Relaxed structures from a DFT study of one Rh atom on free-standing graphene with a single C vacancy, at 6% biaxial tension

They can include metastable forms and reference structures, such as a clean host or a free molecule. Learned potentials proposed many of the starting structures, and made any amorphous part.

A slab (C71Rh, net moment 3 μB), relaxed in r2SCAN+rVV10:
72
Lattice="15.6122 0 0 -7.8061 13.5206 0 0 0 14" pbc="T T F"
C 7.805 -0.001 6.523
C 5.22 1.501 6.537
C 7.805 1.501 6.526
C 10.39 1.501 6.536
C 3.908 2.257 6.55
C 6.507 2.254 6.53
C 9.102 2.254 6.529
C 11.702 2.257 6.549
C -1.32 3.818 6.541
C 1.317 3.818 6.541
C 3.909 3.772 6.536
C 6.506 3.757 6.53
C 9.103 3.757 6.529
C 11.701 3.771 6.535
C -2.617 4.541 6.529
C 2.615 4.541 6.53
C 5.204 4.51 6.53
C 7.805 4.507 6.529
C 10.405 4.51 6.53
C -0.001 4.551 6.534
C -2.608 6.026 6.522
C -0.001 6.034 6.521
C 2.605 6.026 6.522
C 5.201 6.01 6.528
C 7.805 6.006 6.531
C 10.408 6.01 6.528
C -3.903 6.761 6.524
C -1.303 6.774 6.519
C 1.3 6.774 6.518
C 3.9 6.761 6.524
C 6.502 6.757 6.532
C 9.107 6.757 6.532
C 6.494 8.249 6.54
C 9.116 8.249 6.54
C -3.892 8.25 6.525
C -1.298 8.265 6.517
C 1.296 8.265 6.516
C 3.89 8.25 6.525
C -5.183 8.985 6.534
C -2.592 9.007 6.521
C -0.001 9.014 6.516
C 2.589 9.007 6.52
C 5.181 8.985 6.534
C -5.16 10.47 6.546
C -2.582 10.504 6.525
C -0.001 10.511 6.517
C 2.579 10.504 6.524
C 5.158 10.47 6.545
C -3.867 11.246 6.539
C 3.864 11.245 6.538
C -1.291 11.261 6.521
C 1.288 11.261 6.52
C -3.842 12.754 6.544
C -1.286 12.765 6.524
C 1.283 12.765 6.523
C 3.839 12.753 6.543
C -2.568 13.516 6.532
C 2.565 13.516 6.531
C 2.63 1.519 6.584
C 12.98 1.519 6.583
C -1.32 2.34 6.589
C 1.317 2.34 6.59
C 7.805 9.007 6.554
C 7.805 10.483 6.588
C -6.441 11.209 6.595
C 6.438 11.209 6.594
C -5.122 13.493 6.593
C 5.119 13.493 6.591
C -0.001 1.729 6.682
C -6.31 12.657 6.687
C 6.308 12.656 6.685
Rh -0.002 0.001 7.484
